Relaxed point defects in ZnK2S2 (Ibam)

Each is one defect in a periodic cell, named by the atoms that it adds and removes. Nearby atoms may have rearranged, and its site needn't be the most stable one. Unless it was free, the lattice is the bulk crystal's, which may come from another functional.

One S vacancy (K20S19Zn10, charge +2), relaxed in r2SCAN:
49
Lattice="3.3495 -6.3295 9.2576 3.3495 6.3295 9.2576 -10.0485 -6.3295 3.0859" pbc="T T T"
Zn -0.201 -0.273 1.789
K -5.374 -4.423 3.068
K -2.393 -1.921 3.269
Zn 0.056 0.032 4.659
S -8.669 -7.551 6.143
S -1.215 -1.274 6.121
S -4.585 -5.005 6.169
K -1.144 -4.489 6.184
K -4.459 -1.833 6.213
S 1.298 1.302 6.193
K -7.713 -4.449 6.331
Zn -3.372 -6.325 7.725
Zn 0.013 0.004 7.713
K -2.168 -1.867 9.236
S -1.233 1.304 9.238
K -7.787 -8.145 9.265
S -4.615 -7.626 9.285
S -2.105 -5.047 9.271
K -5.533 -4.465 9.291
K 0.999 -4.506 9.254
S 1.24 -1.328 9.25
S -5.335 -1.225 9.283
K 2.215 1.833 9.266
S 2.208 5.082 9.259
Zn -3.351 -6.324 10.81
Zn -0.001 -0.013 10.783
S 2.201 -4.978 12.27
K -1.134 -4.454 12.349
K -4.435 -1.944 12.342
K 2.187 -1.801 12.319
S -1.301 -1.246 12.331
S 1.266 1.289 12.332
K 4.461 1.875 12.343
K -5.64 -8.011 12.355
S -2.134 -7.636 12.365
S -4.619 -5.039 12.365
Zn -3.346 -6.32 13.899
Zn -0.005 0.004 13.887
K 4.261 -1.922 15.254
S -2.084 -5.031 15.422
K 1.125 -4.497 15.405
K -2.168 -1.849 15.422
S 1.204 -1.312 15.432
S -4.611 -7.607 15.461
S 5.515 1.329 15.495
Zn -3.331 -6.302 16.939
K -1.044 -4.438 18.345
K 2.2 -1.84 18.511
Zn -3.566 -6.613 19.805

One S vacancy (K20S19Zn10, charge -2), relaxed in r2SCAN:
49
Lattice="3.3495 -6.3295 9.2576 3.3495 6.3295 9.2576 -10.0485 -6.3295 3.0859" pbc="T T T"
Zn 0.376 0.722 1.446
K -2.037 -1.788 2.988
K -5.893 -4.649 3.069
Zn -0.03 0.05 4.617
K -4.417 -1.839 6.016
S -4.577 -5.061 6.156
K -1.129 -4.496 6.155
K 2.187 -1.88 6.21
S -1.244 -1.323 6.234
S -8.727 -7.572 6.318
S 1.221 1.317 6.286
K -7.656 -4.387 6.56
Zn -3.349 -6.392 7.702
Zn -0.006 -0.046 7.766
S -5.396 -1.45 8.964
S -4.65 -7.678 9.209
S -2.118 -5.106 9.273
K 1.09 -4.631 9.251
K -5.547 -4.525 9.269
K -2.29 -1.881 9.269
S 1.241 -1.358 9.318
S -1.241 1.277 9.314
K 2.19 1.871 9.297
S 2.194 5.117 9.302
Zn -3.409 -6.437 10.784
Zn -0.006 -0.041 10.846
K -5.581 -8.559 12.335
S -2.184 -7.749 12.304
S -4.675 -5.099 12.277
K -1.23 -4.498 12.336
K -4.776 -1.806 12.342
K 2.255 -1.952 12.379
S -1.341 -1.302 12.357
S 1.25 1.263 12.363
S 1.808 -5.045 12.595
Zn -3.444 -6.403 13.835
Zn -0.009 -0.04 13.878
S -2.158 -5.057 15.304
S 5.343 1.335 15.267
S -4.699 -7.614 15.372
K -5.569 -4.435 15.385
K -2.305 -1.849 15.398
S 1.273 -1.32 15.437
K 1.137 -4.48 15.493
K 4.692 -1.74 15.599
Zn -3.375 -6.344 16.97
K -0.972 -4.491 18.107
K 2.349 -1.851 18.546
Zn -2.787 -5.654 20.219

One S vacancy (K20S19Zn10, charge -1, atomic moments summing to 0.6 μB), relaxed in r2SCAN:
49
Lattice="3.3495 -6.3295 9.2576 3.3495 6.3295 9.2576 -10.0485 -6.3295 3.0859" pbc="T T T"
Zn 0.229 0.378 1.359
K -2.121 -1.791 2.991
K -5.73 -4.591 3.067
Zn -0.013 0.026 4.58
K -4.444 -1.843 6.129
S -8.757 -7.563 6.174
S -4.61 -5.044 6.164
K -1.106 -4.493 6.169
K 2.202 -1.838 6.154
S -1.241 -1.307 6.159
S 1.23 1.307 6.211
K -7.771 -4.443 6.373
Zn -3.365 -6.351 7.712
Zn -0.003 -0.032 7.719
S -4.642 -7.659 9.227
S -5.391 -1.333 9.177
S -2.138 -5.068 9.287
K 1.044 -4.571 9.264
K -5.565 -4.48 9.267
K -2.253 -1.859 9.252
S 1.237 -1.339 9.279
S -1.246 1.272 9.269
K 2.186 1.857 9.275
S 2.147 5.077 9.279
Zn -3.399 -6.409 10.802
Zn -0.003 -0.031 10.82
K -5.609 -8.414 12.336
S -2.154 -7.712 12.338
S -4.686 -5.132 12.327
K -4.642 -1.917 12.327
S 1.976 -5.02 12.416
K -1.17 -4.515 12.353
K 2.252 -1.875 12.379
S -1.3 -1.305 12.352
S 1.246 1.283 12.354
Zn -3.407 -6.391 13.879
Zn -0.01 -0.007 13.886
S -4.645 -7.62 15.447
S -2.128 -5.056 15.368
K 1.149 -4.471 15.413
K -5.556 -4.449 15.447
K -2.273 -1.847 15.401
S 1.269 -1.285 15.442
S 5.455 1.345 15.409
K 4.63 -1.756 15.566
Zn -3.343 -6.339 17.018
K -1.044 -4.497 18.271
K 2.278 -1.857 18.529
Zn -2.988 -5.911 20.296

One Zn vacancy (K20S20Zn9, charge -2), relaxed in r2SCAN:
49
Lattice="3.3495 -6.3295 9.2576 3.3495 6.3295 9.2576 -10.0485 -6.3295 3.0859" pbc="T T T"
K -1.897 -1.661 2.814
K -5.61 -4.402 3.059
Zn 0.004 -0.032 4.678
K -8.165 -4.697 5.888
K -4.425 -1.855 6.074
S -4.666 -5.012 6.182
K -1.055 -4.454 6.215
K 2.234 -1.952 6.313
S -1.305 -1.31 6.28
S 1.303 1.204 6.281
S -8.731 -7.786 6.469
Zn -3.349 -6.266 7.715
Zn -0.009 -0.054 7.774
S 2.033 4.875 8.961
S -5.388 -1.306 9.149
S -4.58 -7.583 9.247
S -2.033 -5.011 9.247
K -5.641 -4.452 9.216
S -1.244 1.296 9.307
K 2.217 1.803 9.264
K -2.268 -1.854 9.355
S 1.225 -1.355 9.368
K 1.467 -4.696 9.544
Zn -3.305 -6.279 10.774
Zn -0.018 0.006 10.862
S -5.382 -11.227 12.031
K -5.567 -8.135 12.281
S -2.006 -7.555 12.291
S -4.587 -4.99 12.307
K -1.087 -4.402 12.368
K 2.22 -1.807 12.406
S -1.341 -1.227 12.394
S 1.239 1.342 12.38
K -4.8 -1.664 12.615
S 2.036 -4.899 12.653
Zn -3.33 -6.325 13.825
Zn -0.043 0.051 13.912
S -4.57 -7.688 15.32
K 4.468 -1.952 15.288
S 5.4 1.205 15.319
S -2.103 -5.034 15.379
K -5.565 -4.527 15.422
S 1.233 -1.253 15.439
K -2.268 -1.827 15.474
K 1.115 -4.486 15.552
Zn -3.337 -6.384 16.914
K -1.111 -4.485 18.395
K 2.268 -1.827 18.468
Zn -3.35 -6.361 20.009

One Zn vacancy (K20S20Zn9, charge -1, atomic moments summing to 0.6 μB), relaxed in r2SCAN:
49
Lattice="3.3495 -6.3295 9.2576 3.3495 6.3295 9.2576 -10.0485 -6.3295 3.0859" pbc="T T T"
K -1.987 -1.694 2.863
K -5.591 -4.396 3.055
Zn -0.004 -0.037 4.655
K -8.105 -4.656 5.922
K -4.435 -1.865 6.091
S -4.67 -5.024 6.183
K -1.074 -4.465 6.213
S -1.291 -1.305 6.241
S 1.296 1.206 6.236
K 2.238 -1.941 6.307
S -8.763 -7.774 6.419
Zn -3.35 -6.272 7.715
Zn -0.011 -0.047 7.756
S 2.061 4.893 9.004
S -2.03 -5.021 9.247
K -5.62 -4.463 9.221
S -5.404 -1.302 9.188
S -4.581 -7.59 9.254
K -2.258 -1.863 9.337
S 1.223 -1.347 9.344
S -1.238 1.298 9.281
K 2.227 1.783 9.265
K 1.412 -4.656 9.514
Zn -3.303 -6.282 10.78
Zn -0.025 0.009 10.85
S -5.405 -11.237 12.062
K -5.569 -8.118 12.292
S -2.003 -7.552 12.302
S -4.582 -4.993 12.32
K -1.103 -4.396 12.375
K 2.22 -1.788 12.397
S -1.343 -1.225 12.382
S 1.232 1.341 12.37
S 2.063 -4.907 12.629
K -4.71 -1.698 12.56
Zn -3.32 -6.323 13.837
Zn -0.046 0.046 13.908
S -4.569 -7.679 15.344
K 4.463 -1.944 15.294
S -2.109 -5.031 15.405
K -5.58 -4.556 15.417
S 1.232 -1.259 15.434
S 5.41 1.21 15.362
K 1.097 -4.48 15.542
K -2.246 -1.833 15.472
Zn -3.335 -6.379 16.929
K -1.095 -4.481 18.404
K 2.248 -1.83 18.47
Zn -3.338 -6.362 20.034

One interstitial S atom (K20S21Zn10, charge -2), relaxed in r2SCAN:
51
Lattice="3.3495 -6.3295 9.2576 3.3495 6.3295 9.2576 -10.0485 -6.3295 3.0859" pbc="T T T"
Zn 0.004 0.007 1.549
K -2.504 -1.703 3.115
Zn 0.139 0.042 4.576
K -0.926 -4.485 5.845
S -4.983 -5.359 5.993
K -7.84 -4.219 6.042
S -1.118 -1.258 6.077
S -8.675 -7.603 6.151
S 1.402 1.326 6.186
K -4.285 -2.27 6.425
Zn -3.368 -6.199 7.606
Zn 0.088 0.007 7.642
S -2.493 -4.282 8.336
S -1.24 1.279 9.146
K -7.674 -8.09 9.25
K 0.806 -4.427 9.192
K -2.299 -1.586 9.23
S 1.342 -1.231 9.215
S -4.368 -7.617 9.315
S -5.503 -1.328 9.299
K 2.357 1.822 9.269
S 2.224 4.941 9.271
K -5.401 -4.562 9.406
S -0.894 -6.261 10.741
Zn 0.044 0.04 10.71
Zn -3.012 -6.74 11.137
S -1.23 -1.306 12.174
K -2.308 1.608 12.205
S -5.418 -11.387 12.331
K -4.465 -1.867 12.34
K 2.104 -1.836 12.306
S 1.17 1.356 12.293
K 4.452 1.947 12.32
K -5.637 -8.216 12.394
S -4.451 -5.118 12.44
S 2.28 -4.933 12.361
K -1.251 -4.262 12.727
S -2.609 -8.271 13.033
Zn -0.1 -0.004 13.825
Zn -3.429 -6.468 14.125
K 1.15 -4.57 15.345
S 1.195 -1.319 15.301
K -2.186 -1.988 15.509
K 4.481 -1.857 15.514
S 5.521 1.412 15.512
S -2.026 -5.166 15.57
S -4.965 -7.404 15.69
Zn -3.394 -6.337 17.066
K 2.244 -2.044 18.1
K -1.137 -4.468 18.57
Zn -3.358 -6.32 20.112

One interstitial S atom (K20S21Zn10, charge -1, atomic moments summing to 0.6 μB), relaxed in r2SCAN:
51
Lattice="3.3495 -6.3295 9.2576 3.3495 6.3295 9.2576 -10.0485 -6.3295 3.0859" pbc="T T T"
Zn 0.014 -0.036 1.566
K -2.592 -1.604 2.955
Zn 0.081 -0.013 4.598
K -0.956 -4.475 5.877
S -4.855 -5.225 6.055
K -7.85 -4.348 6.129
S -1.175 -1.294 6.107
S -8.683 -7.611 6.168
S 1.343 1.298 6.185
K -4.33 -2.098 6.373
Zn -3.369 -6.286 7.605
Zn 0.059 -0.018 7.668
S -2.358 -4.476 8.51
K 1.117 -4.417 9.227
S 1.325 -1.243 9.247
S -1.274 1.241 9.184
K -7.695 -8.126 9.268
S -4.406 -7.627 9.302
K -5.447 -4.567 9.348
K -2.25 -1.672 9.272
S -5.473 -1.345 9.3
K 2.334 1.807 9.266
S 2.189 4.94 9.274
S -1.11 -5.931 10.413
Zn 0.027 0.038 10.754
Zn -3.134 -6.648 11.082
K -4.473 -1.888 12.338
K 2.132 -1.844 12.328
S -1.255 -1.286 12.251
S 1.179 1.377 12.298
K -2.323 1.645 12.263
K 4.447 1.909 12.331
S -5.45 -11.392 12.352
K -5.602 -8.217 12.446
S -4.478 -5.106 12.418
S 2.199 -5 12.365
S -2.421 -8.102 12.847
K -1.161 -4.274 12.766
Zn -0.06 0.026 13.833
Zn -3.396 -6.434 14.085
S 1.203 -1.332 15.319
K 1.16 -4.568 15.397
K -2.202 -1.919 15.463
K 4.473 -1.862 15.49
S 5.5 1.352 15.49
S -4.855 -7.498 15.62
S -2.05 -5.133 15.564
Zn -3.381 -6.357 17.058
K 2.236 -2.088 18.171
K -1.142 -4.49 18.57
Zn -3.354 -6.357 20.097

One interstitial K atom (K21S20Zn10, charge +1), relaxed in r2SCAN:
51
Lattice="3.3495 -6.3295 9.2576 3.3495 6.3295 9.2576 -10.0485 -6.3295 3.0859" pbc="T T T"
Zn 0.034 0.009 1.54
K -5.611 -4.488 3.081
K -1.931 -2.118 3.273
Zn 0.044 0.013 4.649
S -8.782 -7.616 6.169
S -4.599 -5.006 6.159
K -1.088 -4.56 6.204
K -7.791 -4.472 6.172
K -4.437 -1.841 6.179
S -1.19 -1.334 6.179
S 1.256 1.321 6.177
Zn -3.389 -6.316 7.686
Zn 0.023 0.005 7.713
K 1.403 -4.21 9.057
K -7.79 -8.144 9.229
S -2.132 -5.006 9.239
K -5.601 -4.471 9.249
K -2.245 -1.843 9.234
S -1.312 1.206 9.246
S 2.139 4.996 9.241
S -4.61 -7.618 9.252
S -5.436 -1.312 9.254
S 1.334 -1.204 9.262
K 2.266 1.842 9.254
Zn -3.381 -6.322 10.796
K 0.002 -6.334 10.799
Zn 0.003 -0.002 10.797
S -5.464 -11.353 12.327
K -4.501 -1.825 12.327
S -1.329 -1.204 12.332
S 1.317 1.205 12.349
K -5.543 -8.155 12.355
S -2.134 -7.664 12.353
S -4.581 -5.023 12.353
S 2.137 -5.006 12.356
K 2.251 -1.843 12.359
K -1.401 -4.208 12.533
Zn -3.359 -6.351 13.91
Zn -0.019 0.006 13.882
S -4.605 -7.643 15.426
S -2.102 -5.046 15.446
K 1.095 -4.559 15.389
K -5.529 -4.504 15.427
K 4.445 -1.842 15.416
S 1.196 -1.332 15.415
S 5.459 1.283 15.402
K -2.251 -1.815 15.451
Zn -3.345 -6.375 16.968
K 1.94 -2.117 18.319
K -1.165 -4.503 18.509
Zn -3.334 -6.352 20.026

One interstitial Zn atom (K20S20Zn11, charge +2), relaxed in r2SCAN:
51
Lattice="3.3495 -6.3295 9.2576 3.3495 6.3295 9.2576 -10.0485 -6.3295 3.0859" pbc="T T T"
Zn -0.143 0.027 1.535
K -5.571 -4.367 3.087
K -2.029 -2.214 3.291
Zn -0.108 -0.073 4.604
S 1.063 1.349 6.037
S -8.918 -7.596 6.105
K -7.716 -4.568 6.145
K 2.201 -1.813 6.107
K -1.086 -4.583 6.185
K -4.43 -1.823 6.225
S -1.235 -1.383 6.191
S -4.455 -4.981 6.3
Zn -3.288 -6.416 7.723
Zn -0.047 0.006 7.689
K 1.293 -4.111 9.011
S 1.35 -1.11 9.218
K 2.183 1.959 9.245
S -4.517 -7.603 9.316
K -5.72 -4.573 9.276
K -2.289 -1.948 9.279
S -1.402 1.13 9.254
S -1.66 -5.197 9.402
S -5.646 -1.39 9.398
Zn -3.244 -6.304 10.797
Zn -0.023 -6.334 10.795
Zn -0.023 -0.001 10.795
S -1.667 -7.464 12.204
S 1.621 -5.199 12.193
K -5.596 -8.076 12.321
S -4.474 -5.013 12.304
K 2.242 -1.944 12.311
S 1.354 1.135 12.337
S -5.62 -11.34 12.37
K -4.497 -1.748 12.353
S -1.396 -1.11 12.374
K -1.338 -4.109 12.584
Zn -3.254 -6.274 13.876
Zn 0 0.008 13.899
S -4.453 -7.717 15.281
S 5.403 1.278 15.349
K 1.033 -4.584 15.412
K -5.533 -4.537 15.377
K 4.383 -1.825 15.365
S 1.192 -1.385 15.393
S -2.107 -5.049 15.509
K -2.251 -1.813 15.48
Zn -3.378 -6.416 16.972
K 1.997 -2.214 18.295
K -1.217 -4.544 18.563
S 4.98 -1.14 18.648
Zn -3.504 -6.286 20.069

One interstitial Zn atom (K20S20Zn11, charge +1, atomic moments summing to 0.6 μB), relaxed in r2SCAN:
51
Lattice="3.3495 -6.3295 9.2576 3.3495 6.3295 9.2576 -10.0485 -6.3295 3.0859" pbc="T T T"
Zn -0.098 0.019 1.544
K -5.613 -4.421 3.084
K -2.064 -2.124 3.273
Zn -0.064 -0.016 4.621
S -8.869 -7.611 6.134
K 2.21 -1.819 6.124
S 1.165 1.327 6.124
S -4.562 -5.002 6.205
K -1.099 -4.574 6.165
K -7.788 -4.529 6.159
K -4.44 -1.835 6.209
S -1.216 -1.366 6.2
Zn -3.333 -6.341 7.709
Zn -0.017 0.003 7.711
K 1.269 -4.197 9.04
S -4.57 -7.61 9.286
S -1.898 -5.137 9.272
K -5.655 -4.53 9.259
K -2.271 -1.913 9.262
S -5.537 -1.352 9.318
S 1.331 -1.168 9.251
S -1.366 1.178 9.251
K 2.22 1.909 9.25
S 1.853 5.117 9.298
Zn -3.292 -6.311 10.794
Zn -0.026 -6.322 10.791
Zn -0.024 0.001 10.796
K -5.577 -8.114 12.328
S -1.896 -7.54 12.299
S 1.852 -5.136 12.318
S -4.529 -5.017 12.319
K 2.226 -1.91 12.329
K -4.515 -1.786 12.348
S -1.377 -1.171 12.34
S 1.317 1.18 12.341
S -5.564 -11.346 12.358
K -1.311 -4.197 12.555
Zn -3.296 -6.335 13.879
Zn -0.027 -0.002 13.88
S -4.557 -7.679 15.359
K 1.052 -4.574 15.425
K -5.537 -4.52 15.392
K 4.393 -1.834 15.385
S 1.171 -1.367 15.394
S 5.419 1.275 15.373
S -2.116 -5.051 15.481
K -2.255 -1.818 15.467
Zn -3.373 -6.397 16.969
K 2.019 -2.128 18.317
K -1.21 -4.522 18.546
Zn -3.445 -6.34 20.059

S in place of one K atom (K19S21Zn10, charge +1), relaxed in r2SCAN:
50
Lattice="3.3495 -6.3295 9.2576 3.3495 6.3295 9.2576 -10.0485 -6.3295 3.0859" pbc="T T T"
Zn -0.156 -0.076 1.667
K -5.526 -4.289 3.045
K -2.203 -1.894 3.132
Zn 0.047 0.072 4.627
K -1.027 -4.369 5.947
S -8.747 -7.536 6.129
K -7.816 -4.406 6.103
S -1.291 -1.216 6.094
S -4.63 -5.014 6.152
K -4.472 -1.804 6.231
S 1.316 1.294 6.169
K 2.15 -1.872 6.318
Zn -3.121 -6.041 7.48
Zn -0.064 0.075 7.679
K 1.059 -4.466 9.226
K -2.223 -1.894 9.225
S 0.98 -1.327 9.229
S -1.222 1.433 9.213
S 2.199 5.115 9.234
K -5.552 -4.491 9.321
S -5.406 -1.271 9.299
K 2.247 1.731 9.255
S -2.338 -5.2 9.379
S -4.804 -8.187 10.113
Zn -0.113 0.025 10.778
Zn -3.433 -6.508 11.092
S -5.798 -9.066 11.742
K 2.528 -1.722 11.87
S -5.329 -11.089 12.069
S 2.162 -4.913 12.295
K -4.533 -1.887 12.327
S -1.431 -1.185 12.33
S 1.264 1.255 12.312
S -4.619 -5.028 12.42
K -1.153 -4.387 12.384
S -1.862 -7.509 12.465
Zn -0.017 -0.038 13.796
Zn -3.368 -6.378 13.915
K 1.116 -4.442 15.318
K -5.497 -4.447 15.409
K 4.421 -1.866 15.363
K -2.238 -1.811 15.431
S 1.19 -1.295 15.442
S 5.381 1.295 15.416
S -4.498 -7.635 15.504
S -2.108 -4.977 15.453
Zn -3.337 -6.301 16.987
K -0.933 -4.678 18.314
K 2.304 -1.772 18.562
Zn -3.376 -6.276 19.955

S in place of one K atom (K19S21Zn10, charge +3), loosely relaxed in r2SCAN:
50
Lattice="3.3495 -6.3295 9.2576 3.3495 6.3295 9.2576 -10.0485 -6.3295 3.0859" pbc="T T T"
Zn -0.274 -0.219 1.727
K -5.74 -4.314 3.233
K -2.317 -1.961 3.281
Zn 0.02 0.036 4.594
K 2.114 -1.927 5.984
S -8.779 -7.577 6.11
S -4.683 -5.088 6.142
K -7.901 -4.439 6.106
K -1.043 -4.43 6.081
S 1.346 1.306 6.102
S -1.188 -1.281 6.224
K -4.526 -1.831 6.257
Zn -3.177 -6.082 7.514
Zn -0.127 0.295 7.456
S 2.424 -1.686 9.071
S 2.228 5.129 9.173
S -2.302 -5.138 9.324
K 1.006 -4.538 9.275
K -5.542 -4.394 9.309
K -2.249 -1.83 9.253
S -1.021 1.287 9.259
K 2.336 1.74 9.267
S -5.326 -1.12 9.354
S -4.972 -7.975 10.039
Zn -3.418 -6.4 11.005
Zn -0.193 0.272 11.072
S -5.69 -8.579 11.94
S -5.576 -10.669 12.085
S 2.037 -5.054 12.335
K -4.531 -1.889 12.33
K 2.411 -1.842 12.286
S -1.249 -1.308 12.275
S -1.977 -7.589 12.388
S -4.585 -5.003 12.411
K -1.232 -4.486 12.38
S 1.342 1.222 12.414
Zn -3.422 -6.436 13.898
Zn -0.006 -0.071 13.9
K 0.939 -4.469 15.213
S -2.129 -5.015 15.431
K -5.509 -4.501 15.383
K -2.275 -1.876 15.38
K 4.422 -1.847 15.396
S 5.331 1.298 15.375
S -4.505 -7.68 15.531
S 1.152 -1.371 15.524
Zn -3.337 -6.287 16.983
K -0.901 -4.529 18.309
K 2.348 -1.765 18.578
Zn -3.428 -6.214 19.908

S in place of one K atom (K19S21Zn10, charge -1), relaxed in r2SCAN:
50
Lattice="3.3495 -6.3295 9.2576 3.3495 6.3295 9.2576 -10.0485 -6.3295 3.0859" pbc="T T T"
Zn -0.055 -0.047 1.626
K -5.712 -4.324 3.109
K -2.205 -1.857 3.156
S 1.151 -1.337 3.21
Zn -0.065 0.033 4.718
S -4.606 -5.027 6.125
K -1.089 -4.405 6.108
K -7.9 -4.464 6.169
S -1.375 -1.242 6.22
S 1.247 1.262 6.246
K 2.15 -1.914 6.332
K -4.506 -1.831 6.268
Zn -3.2 -6.305 7.523
Zn -0.105 0.027 7.766
S -4.172 -8.186 8.433
S -2.229 -5.129 9.303
K -5.529 -4.627 9.28
K 1.152 -4.483 9.329
K -2.271 -1.895 9.297
S 1.055 -1.332 9.283
S -1.367 1.336 9.287
K 2.336 1.694 9.269
S 2.042 4.949 9.345
S -5.506 -1.389 9.354
S -4.995 -7.696 10.288
Zn -0.097 0.048 10.796
Zn -3.337 -6.289 11.082
K 2.395 -1.784 12.09
S -1.371 -1.216 12.329
S 1.24 1.334 12.276
S -5.516 -11.451 12.444
S 2.078 -4.999 12.406
K -4.536 -1.802 12.367
K 4.488 1.807 12.425
S -1.891 -7.499 12.476
S -4.49 -4.861 12.533
K -1.09 -4.406 12.476
Zn 0.003 0.016 13.798
Zn -3.357 -6.368 13.965
K -2.468 -1.839 15.175
S 1.448 -1.185 15.212
S -4.551 -7.652 15.514
K 1.024 -4.347 15.547
K 4.493 -1.916 15.455
S 5.39 1.228 15.525
S -2.118 -5.036 15.556
Zn -3.362 -6.357 17.063
K 2.248 -1.827 18.603
K -1.225 -4.616 18.731
Zn -3.418 -6.405 20.16

S in place of one K atom (K19S21Zn10, charge +2, atomic moments summing to 0.7 μB), loosely relaxed in r2SCAN:
50
Lattice="3.3495 -6.3295 9.2576 3.3495 6.3295 9.2576 -10.0485 -6.3295 3.0859" pbc="T T T"
Zn -0.18 -0.119 1.711
K -5.513 -4.309 3.05
K -2.235 -1.905 3.163
Zn 0.034 0.062 4.627
K -1.02 -4.368 5.949
S -8.742 -7.546 6.138
S -4.644 -5.026 6.141
K -7.818 -4.419 6.136
S -1.286 -1.225 6.108
K -4.482 -1.811 6.221
S 1.314 1.291 6.162
K 2.16 -1.852 6.27
Zn -3.13 -6.046 7.463
Zn -0.039 0.057 7.651
K -2.226 -1.889 9.219
S 1.028 -1.339 9.217
S -1.174 1.385 9.219
K 2.246 1.761 9.248
S 2.215 5.131 9.228
K -5.559 -4.452 9.302
K 1.005 -4.501 9.254
S -5.413 -1.246 9.3
S -2.341 -5.188 9.354
S -4.797 -8.209 10.186
Zn -0.072 0.018 10.797
Zn -3.397 -6.412 11.076
S -5.667 -8.976 11.869
K 2.481 -1.742 11.97
S -5.388 -10.995 12.076
S 2.146 -4.931 12.303
K -4.534 -1.897 12.326
S -1.399 -1.199 12.307
S 1.264 1.256 12.315
S -1.898 -7.519 12.431
S -4.647 -5.033 12.411
K -1.137 -4.393 12.402
Zn -0.018 -0.032 13.807
Zn -3.387 -6.383 13.902
K 1.117 -4.448 15.316
K 4.404 -1.873 15.343
S -2.111 -4.99 15.428
K -5.518 -4.447 15.392
K -2.244 -1.83 15.375
S 1.188 -1.304 15.441
S 5.402 1.326 15.402
S -4.508 -7.641 15.495
Zn -3.339 -6.288 16.964
K -0.908 -4.699 18.282
K 2.323 -1.775 18.549
Zn -3.428 -6.3 19.919

S in place of one K atom (K19S21Zn10, charge +4, atomic moments summing to 0.7 μB), relaxed in r2SCAN:
50
Lattice="3.3495 -6.3295 9.2576 3.3495 6.3295 9.2576 -10.0485 -6.3295 3.0859" pbc="T T T"
Zn -0.264 -0.19 1.711
K -5.729 -4.328 3.242
K -2.291 -1.96 3.242
Zn 0.015 0.041 4.584
K 2.116 -1.895 5.988
S -8.773 -7.555 6.097
K -7.892 -4.429 6.118
K -1.051 -4.416 6.081
S 1.343 1.316 6.096
S -4.682 -5.083 6.151
S -1.196 -1.263 6.209
K -4.483 -1.858 6.261
Zn -0.136 0.307 7.446
Zn -3.185 -6.089 7.518
S 2.442 -1.709 9.08
S 2.229 5.127 9.174
S -2.321 -5.148 9.338
K 0.982 -4.548 9.272
K -5.551 -4.383 9.292
K -2.229 -1.832 9.251
S -1.018 1.287 9.257
K 2.31 1.755 9.266
S -5.323 -1.111 9.351
S -4.965 -8.005 10.072
Zn -3.414 -6.422 10.98
Zn -0.193 0.266 11.068
S -5.689 -8.626 11.963
S -5.572 -10.721 12.086
S 2.045 -5.035 12.328
K -1.197 -4.484 12.33
K -4.528 -1.874 12.326
K 2.388 -1.832 12.293
S -1.251 -1.308 12.282
S -1.969 -7.589 12.394
S -4.59 -5.032 12.424
S 1.338 1.218 12.413
Zn -3.441 -6.489 13.833
Zn -0.006 -0.066 13.903
K 0.937 -4.47 15.188
S -2.209 -5.067 15.393
K -5.551 -4.464 15.402
K -2.29 -1.844 15.37
K 4.405 -1.842 15.439
S 5.341 1.315 15.379
S -4.466 -7.62 15.543
S 1.139 -1.379 15.53
Zn -3.323 -6.274 17.055
K -0.857 -4.539 18.335
K 2.352 -1.778 18.571
Zn -3.418 -6.201 19.939

S in place of one K atom (K19S21Zn10, charge -2, atomic moments summing to 0.6 μB), loosely relaxed in r2SCAN:
50
Lattice="3.3495 -6.3295 9.2576 3.3495 6.3295 9.2576 -10.0485 -6.3295 3.0859" pbc="T T T"
Zn -0.074 -0.067 1.632
K -5.719 -4.308 3.099
K -2.206 -1.872 3.144
S 1.124 -1.335 3.231
Zn -0.109 0.052 4.726
S -4.566 -5.01 6.07
K -7.898 -4.474 6.172
K -1.104 -4.355 6.158
S -1.428 -1.208 6.21
S 1.217 1.269 6.241
K 2.221 -1.886 6.291
K -4.515 -1.84 6.279
Zn -3.197 -6.4 7.483
Zn -0.155 0.047 7.754
S -4.196 -8.247 8.256
K -5.497 -4.762 9.21
S 0.974 -1.368 9.243
K 2.549 1.475 9.188
S -2.239 -5.157 9.294
K 1.126 -4.508 9.319
K -2.303 -1.91 9.31
S -1.443 1.312 9.289
S 2.033 4.922 9.349
S -5.522 -1.422 9.379
S -5.227 -7.583 10.739
Zn -0.105 0.065 10.759
Zn -3.404 -6.329 11.098
K 2.422 -1.778 12.023
S 1.273 1.346 12.187
S -1.327 -1.217 12.324
S 2.074 -4.982 12.391
K -1.084 -4.424 12.445
K -4.51 -1.75 12.353
S -5.524 -11.472 12.469
S -1.865 -7.498 12.485
K 4.502 1.8 12.455
S -4.316 -4.711 12.623
Zn 0.059 0.042 13.768
Zn -3.316 -6.351 13.974
K -2.52 -1.909 15.095
S 1.619 -1.062 15.116
S -4.534 -7.653 15.51
K 4.546 -1.938 15.468
S 5.404 1.229 15.54
S -2.077 -5.083 15.599
K 0.962 -4.17 15.62
Zn -3.34 -6.369 17.083
K 2.181 -1.851 18.608
K -1.318 -4.486 18.804
Zn -3.426 -6.423 20.175

S in place of one Zn atom (K20S21Zn9, charge +4), relaxed in r2SCAN:
50
Lattice="3.3495 -6.3295 9.2576 3.3495 6.3295 9.2576 -10.0485 -6.3295 3.0859" pbc="T T T"
S 0.013 0.015 1.539
K -5.427 -4.476 3.081
K -2.447 -1.986 3.257
Zn 0.024 0.025 4.795
S -8.924 -7.447 5.856
S -4.559 -5.05 6.143
S -1.229 -1.289 6.079
S 1.289 1.313 6.098
K -1.198 -4.51 6.157
K -4.497 -1.848 6.22
K -7.562 -4.331 6.327
Zn -3.35 -6.337 7.713
Zn 0.019 0.007 7.716
K 0.87 -4.335 9.103
K -2.203 -1.85 9.203
S 1.288 -1.275 9.21
S -1.222 1.292 9.215
S -4.598 -7.657 9.265
S -2.137 -5.05 9.282
K -5.5 -4.511 9.272
S -5.468 -1.294 9.343
K 2.276 1.761 9.258
K -7.692 -8.177 9.39
S 2.24 5.212 9.565
Zn -3.382 -6.349 10.82
Zn 0.012 -0.008 10.765
S 2.263 -5.175 12.043
K -4.246 -1.987 12.168
K -1.27 -4.478 12.348
K 2.222 -1.754 12.294
S -1.201 -1.314 12.297
S 1.276 1.284 12.303
K 4.426 1.762 12.338
K -5.573 -8.082 12.386
S -2.146 -7.642 12.381
S -4.625 -5.046 12.38
S -5.597 -11.495 12.646
Zn -3.359 -6.339 13.915
Zn 0.032 -0.022 13.862
K 4.331 -1.846 15.287
K -2.058 -1.882 15.39
S 1.245 -1.329 15.417
S -4.637 -7.605 15.47
S -2.132 -5.036 15.473
S 5.411 1.307 15.505
K 1.028 -4.463 15.562
Zn -3.371 -6.324 16.968
K -1.043 -4.465 18.392
K 2.059 -1.882 18.545
Zn -3.381 -6.324 19.887
